Relaxed structures: P63/mmc Ti3Al(10-10) on Im-3m W(100)

3 cells of Ti3Al(10-10) on 8 of W(100), with [1-213] along [02-1]; the film is strained by +4.7% and −4.2% in the plane and +0.3% along its normal. The learned potential PET-MAD placed the film on the substrate, for up to three pairs of terminations. DFT then relaxed up to 6 Å on each side of the interface, with the rest of the substrate held and the rest of the film rigid, and the same atoms of each slab alone.

The interface (18 Al, 54 Ti and 64 W atoms), relaxed in r2SCAN+rVV10:
136
Lattice="3.1589 6.3177 0 -9.4765 6.3177 0 0 0 40.32" pbc="T T F"
W -1.573 1.579 7.278
W -4.732 4.738 7.278
W -1.573 4.738 7.278
W 1.586 4.738 7.278
W -7.891 7.897 7.278
W -4.732 7.897 7.278
W -1.573 7.897 7.278
W -4.732 11.056 7.278
W -3.156 3.159 8.673
W 0.002 3.159 8.673
W -9.474 6.318 8.673
W -6.315 6.318 8.673
W -3.156 6.318 8.673
W 0.002 6.318 8.673
W -6.315 9.477 8.673
W -3.156 9.477 8.673
W -1.579 1.58 10.324
W -4.738 4.738 10.324
W -1.579 4.738 10.324
W 1.58 4.738 10.324
W -7.897 7.897 10.324
W -4.738 7.897 10.324
W -1.579 7.897 10.324
W -4.738 11.056 10.324
W 0 0 11.868
W -3.159 3.159 11.868
W 0 3.159 11.868
W -6.318 6.318 11.868
W -3.159 6.318 11.868
W 0 6.318 11.868
W -6.318 9.477 11.868
W -3.159 9.477 11.868
W -1.576 1.582 13.46
W -4.742 4.736 13.46
W -1.581 4.741 13.462
W 1.584 4.745 13.463
W -7.901 7.902 13.466
W -4.743 7.891 13.464
W -1.578 7.895 13.462
W -4.734 11.052 13.466
W -3.159 3.159 15.031
W 0.006 3.18 15.03
W -9.462 6.331 15.036
W -6.332 6.305 15.036
W -3.172 6.307 15.022
W 0.013 6.329 15.022
W -6.317 9.477 15.013
W -3.165 9.456 15.031
W -1.537 1.611 16.622
W -4.78 4.709 16.623
W -1.609 4.747 16.616
W 1.595 4.782 16.615
W -7.899 7.928 16.645
W -4.754 7.855 16.616
W -1.55 7.889 16.617
W -4.736 11.027 16.645
W -3.3 6.347 18.119
W 0.141 6.292 18.117
W -6.317 9.477 18.09
W -3.159 3.16 18.188
W 0.028 3.313 18.2
W -9.345 6.333 18.247
W -6.45 6.304 18.248
W -3.186 9.324 18.201
Ti -1.951 5.029 19.648
Ti -1.2 7.609 19.654
Ti -1.277 1.614 19.796
Ti -5.037 4.707 19.794
Ti -7.769 8.622 19.904
Ti -4.866 10.335 19.903
Ti 1.86 5.119 20.138
Ti -5.023 7.52 20.14
Al -7.916 6.321 20.807
Al -0.286 3.853 21.014
Al -2.875 8.788 21.012
Ti -3.157 3.162 21.061
Ti -1.588 6.319 22.189
Al -6.322 9.478 22.274
Al -4.179 5.399 22.397
Al 1.008 7.237 22.393
Ti 0.472 1.928 22.503
Ti -3.643 10.712 22.5
Ti -6.52 6.868 23.215
Ti -6.128 12.088 23.218
Ti -1.846 3.703 23.256
Ti 0.847 4.596 23.291
Ti -4.017 8.041 23.287
Ti -1.323 8.935 23.255
Ti -0.827 1.599 24.893
Ti -5.497 4.722 24.895
Ti -2.933 5.811 24.893
Ti -0.233 6.828 24.895
Ti -7.603 8.934 24.895
Ti -5.038 10.023 24.893
Al -3.164 3.158 25.735
Al 2.101 5.264 25.735
Al -5.27 7.37 25.735
Ti -0.532 4.213 25.782
Ti -7.903 6.319 25.782
Ti -2.638 8.424 25.782
Ti -4.215 5.267 27.336
Ti 1.05 7.373 27.336
Ti -6.321 9.479 27.336
Al 0.522 2.107 27.381
Al -1.584 6.319 27.381
Al -3.69 10.53 27.381
Ti -1.818 3.669 28.226
Ti 0.752 4.755 28.221
Ti -6.618 6.861 28.221
Ti -3.924 7.88 28.226
Ti -1.354 8.967 28.221
Ti -6.03 12.092 28.226
Ti -0.762 1.561 29.877
Ti -5.561 4.764 29.88
Ti -2.868 5.773 29.877
Ti -0.296 6.87 29.88
Ti -7.667 8.976 29.88
Ti -4.974 9.985 29.877
Al -0.531 4.214 30.68
Al -7.902 6.32 30.68
Al -2.637 8.426 30.68
Ti -3.161 3.163 30.791
Ti 2.104 5.269 30.791
Ti -5.267 7.375 30.791
Ti 0.527 2.104 32.261
Ti -1.579 6.316 32.261
Ti -3.685 10.528 32.261
Al -4.214 5.266 32.398
Al 1.051 7.372 32.398
Al -6.319 9.478 32.398
Ti -1.767 3.723 33.085
Ti 0.71 4.703 33.08
Ti -6.661 6.809 33.08
Ti -3.873 7.935 33.085
Ti -1.396 8.915 33.08
Ti -5.979 12.147 33.085

The strained slab of P63/mmc Ti3Al(10-10) alone (18 Al and 54 Ti atoms), relaxed in r2SCAN+rVV10:
72
Lattice="3.1589 6.3177 0 -9.4765 6.3177 0 0 0 26.88" pbc="T T F"
Ti -0.901 1.569 6.904
Ti -5.438 4.749 6.907
Ti -3.007 5.78 6.904
Ti -0.173 6.855 6.907
Ti -7.544 8.96 6.907
Ti -5.113 9.992 6.904
Al -0.537 4.211 7.581
Al -7.908 6.317 7.581
Al -2.643 8.423 7.581
Ti -3.17 3.16 7.747
Ti 2.095 5.266 7.747
Ti -5.276 7.372 7.747
Ti 0.516 2.106 9.184
Ti -1.59 6.317 9.184
Ti -3.696 10.529 9.184
Al -4.222 5.265 9.306
Al 1.043 7.371 9.306
Al -6.328 9.477 9.306
Ti -1.893 3.702 10.119
Ti 0.819 4.721 10.118
Ti -6.552 6.827 10.118
Ti -3.999 7.914 10.119
Ti -1.287 8.932 10.118
Ti -6.105 12.126 10.119
Ti -0.832 1.598 11.775
Ti -5.503 4.721 11.776
Ti -2.938 5.81 11.775
Ti -0.238 6.827 11.776
Ti -7.609 8.932 11.776
Ti -5.044 10.022 11.775
Al -3.17 3.157 12.617
Al 2.095 5.263 12.617
Al -5.276 7.369 12.617
Ti -0.537 4.211 12.663
Ti -7.908 6.317 12.663
Ti -2.643 8.423 12.663
Ti -4.221 5.266 14.218
Ti 1.044 7.372 14.218
Ti -6.326 9.478 14.218
Al 0.517 2.105 14.262
Al -1.589 6.317 14.262
Al -3.695 10.529 14.262
Ti -1.824 3.667 15.107
Ti 0.747 4.754 15.102
Ti -6.624 6.86 15.102
Ti -3.929 7.879 15.107
Ti -1.359 8.966 15.102
Ti -6.035 12.091 15.107
Ti -0.768 1.56 16.759
Ti -5.566 4.763 16.761
Ti -2.874 5.772 16.759
Ti -0.301 6.869 16.761
Ti -7.672 8.975 16.761
Ti -4.98 9.984 16.759
Al -0.536 4.213 17.561
Al -7.907 6.319 17.561
Al -2.642 8.425 17.561
Ti -3.166 3.161 17.672
Ti 2.098 5.267 17.672
Ti -5.272 7.373 17.672
Ti 0.521 2.103 19.143
Ti -1.585 6.315 19.143
Ti -3.691 10.527 19.143
Al -4.219 5.265 19.28
Al 1.046 7.371 19.28
Al -6.325 9.476 19.28
Ti -1.773 3.722 19.967
Ti 0.704 4.702 19.961
Ti -6.666 6.808 19.961
Ti -3.879 7.934 19.967
Ti -1.401 8.914 19.961
Ti -5.985 12.146 19.967

The interface (18 Al, 54 Ti and 64 W atoms), relaxed in r2SCAN+rVV10:
136
Lattice="3.1589 6.3177 0 -9.4765 6.3177 0 0 0 40.32" pbc="T T F"
W -1.573 1.579 7.196
W -4.732 4.738 7.196
W -1.573 4.738 7.196
W 1.586 4.738 7.196
W -7.891 7.897 7.196
W -4.732 7.897 7.196
W -1.573 7.897 7.196
W -4.732 11.056 7.196
W -3.156 3.159 8.591
W 0.002 3.159 8.591
W -9.474 6.318 8.591
W -6.315 6.318 8.591
W -3.156 6.318 8.591
W 0.002 6.318 8.591
W -6.315 9.477 8.591
W -3.156 9.477 8.591
W -1.579 1.58 10.241
W -4.738 4.738 10.241
W -1.579 4.738 10.241
W 1.58 4.738 10.241
W -7.897 7.897 10.241
W -4.738 7.897 10.241
W -1.579 7.897 10.241
W -4.738 11.056 10.241
W 0 0 11.785
W -3.159 3.159 11.785
W 0 3.159 11.785
W -6.318 6.318 11.785
W -3.159 6.318 11.785
W 0 6.318 11.785
W -6.318 9.477 11.785
W -3.159 9.477 11.785
W -1.578 1.578 13.384
W -4.733 4.736 13.383
W -1.579 4.734 13.382
W 1.577 4.741 13.384
W -7.896 7.898 13.384
W -4.738 7.9 13.374
W -1.577 7.891 13.383
W -4.731 11.058 13.376
W -3.156 3.141 14.949
W -9.464 6.33 14.942
W -6.308 6.326 14.942
W -3.164 6.303 14.949
W -0.005 6.313 14.949
W -6.317 9.489 14.93
W -3.158 9.471 14.927
W -0.003 3.165 14.96
W 1.589 4.753 16.548
W -4.754 7.91 16.523
W -1.602 7.874 16.549
W -4.703 11.089 16.516
W -1.554 1.564 16.557
W -4.741 4.71 16.557
W -1.6 4.72 16.558
W -7.886 7.92 16.554
W -0.02 6.301 18.033
W -3.23 9.489 18.042
W -6.305 9.574 18.025
W -3.197 3.056 18.082
W 0.065 3.202 18.139
W -9.332 6.282 18.086
W -3.304 6.33 18.111
W -6.249 6.35 18.145
Ti -1.168 1.384 19.698
Al -4.815 4.38 19.673
Ti -2.006 4.727 19.701
Al -7.727 7.98 19.711
Ti -4.866 8.421 19.702
Ti -2.053 7.762 19.865
Ti -4.53 11.352 19.981
Ti 2.209 4.633 20.1
Al 0.007 6.135 20.529
Ti -3.043 2.57 20.929
Ti -0.057 3.419 20.937
Ti -4.936 6.608 20.904
Ti -3.283 9.627 22.057
Ti -6.231 8.774 22.264
Ti -8.681 7.517 22.394
Ti -4.007 4.558 22.495
Ti -1.494 5.579 22.515
Ti 1.383 6.609 22.554
Al -6.374 6.026 23.159
Ti -5.787 11.269 23.158
Ti -1.589 2.921 23.294
Al 1.037 3.951 23.288
Ti -3.824 7.176 23.302
Al -1.095 8.192 23.252
Ti -5.297 3.965 24.816
Ti -0.032 6.071 24.816
Ti -7.403 8.177 24.816
Al -0.56 0.804 24.861
Al -2.666 5.016 24.861
Al -4.772 9.228 24.861
Ti -2.9 2.366 25.705
Ti -0.33 3.453 25.701
Ti -7.701 5.559 25.701
Ti -5.006 6.578 25.705
Ti -2.436 7.665 25.701
Ti -7.112 10.79 25.705
Ti -3.947 4.473 27.361
Ti -1.382 5.562 27.36
Ti 1.318 6.579 27.361
Ti -8.753 7.668 27.36
Ti -6.053 8.684 27.361
Ti -3.488 9.774 27.36
Al -1.614 2.909 28.201
Ti 1.018 3.963 28.248
Ti -6.352 6.069 28.248
Al -3.72 7.121 28.201
Ti -1.087 8.175 28.248
Al -5.826 11.333 28.201
Ti -0.561 0.807 29.802
Al -5.3 3.963 29.837
Ti -2.667 5.019 29.802
Al -0.035 6.069 29.837
Al -7.406 8.175 29.837
Ti -4.773 9.23 29.802
Ti -2.949 2.44 30.696
Ti -0.279 3.375 30.702
Ti -7.65 5.481 30.702
Ti -5.055 6.652 30.696
Ti -2.385 7.587 30.702
Ti -7.161 10.863 30.696
Ti -4.029 4.56 32.297
Ti -1.293 5.473 32.305
Ti 1.236 6.666 32.297
Ti -8.664 7.579 32.305
Ti -6.134 8.772 32.297
Ti -3.399 9.684 32.305
Al 1.022 3.961 33.122
Al -6.349 6.066 33.122
Al -1.084 8.172 33.122
Ti -1.607 2.902 33.176
Ti -3.713 7.114 33.176
Ti -5.819 11.326 33.176

The strained slab of P63/mmc Ti3Al(10-10) alone (18 Al and 54 Ti atoms), relaxed in r2SCAN+rVV10:
72
Lattice="3.1589 6.3177 0 -9.4765 6.3177 0 0 0 26.88" pbc="T T F"
Ti -0.53 0.763 6.804
Ti -2.636 4.976 6.804
Ti -4.742 9.187 6.805
Al -5.273 3.925 6.852
Al -0.008 6.031 6.852
Al -7.379 8.137 6.852
Ti -2.938 2.446 7.673
Ti -0.234 3.303 7.668
Ti -7.605 5.409 7.668
Ti -5.044 6.657 7.673
Ti -2.341 7.515 7.668
Ti -7.15 10.869 7.673
Ti -3.992 4.516 9.315
Ti -1.296 5.447 9.315
Ti 1.273 6.622 9.315
Ti -8.666 7.553 9.315
Ti -6.098 8.728 9.315
Ti -3.402 9.659 9.315
Al 1.04 3.929 10.112
Al -6.33 6.035 10.112
Al -1.065 8.141 10.112
Ti -1.593 2.876 10.18
Ti -3.699 7.088 10.18
Ti -5.805 11.3 10.18
Ti -5.275 3.93 11.724
Ti -0.01 6.036 11.724
Ti -7.381 8.142 11.724
Al -0.538 0.77 11.769
Al -2.644 4.982 11.769
Al -4.749 9.193 11.769
Ti -2.878 2.332 12.613
Ti -0.308 3.418 12.609
Ti -7.678 5.524 12.609
Ti -4.984 6.543 12.613
Ti -2.414 7.63 12.609
Ti -7.09 10.755 12.613
Ti -3.925 4.438 14.268
Ti -1.36 5.527 14.267
Ti 1.34 6.544 14.268
Ti -8.731 7.633 14.267
Ti -6.031 8.65 14.268
Ti -3.466 9.739 14.267
Al -1.592 2.874 15.109
Al -3.698 7.086 15.109
Al -5.803 11.298 15.109
Ti 1.041 3.929 15.156
Ti -6.33 6.035 15.156
Ti -1.065 8.14 15.156
Ti -0.539 0.772 16.71
Al -5.278 3.929 16.745
Ti -2.645 4.984 16.71
Al -0.013 6.035 16.745
Al -7.384 8.141 16.745
Ti -4.751 9.196 16.71
Ti -2.927 2.405 17.604
Ti -0.257 3.341 17.61
Ti -7.628 5.447 17.61
Ti -5.033 6.617 17.604
Ti -2.363 7.552 17.61
Ti -7.139 10.829 17.604
Ti -4.006 4.525 19.205
Ti -1.271 5.438 19.213
Ti 1.258 6.631 19.205
Ti -8.642 7.544 19.213
Ti -6.112 8.737 19.205
Ti -3.377 9.65 19.213
Al 1.044 3.926 20.029
Al -6.327 6.032 20.029
Al -1.062 8.138 20.029
Ti -1.585 2.868 20.084
Ti -3.691 7.08 20.084
Ti -5.797 11.291 20.084
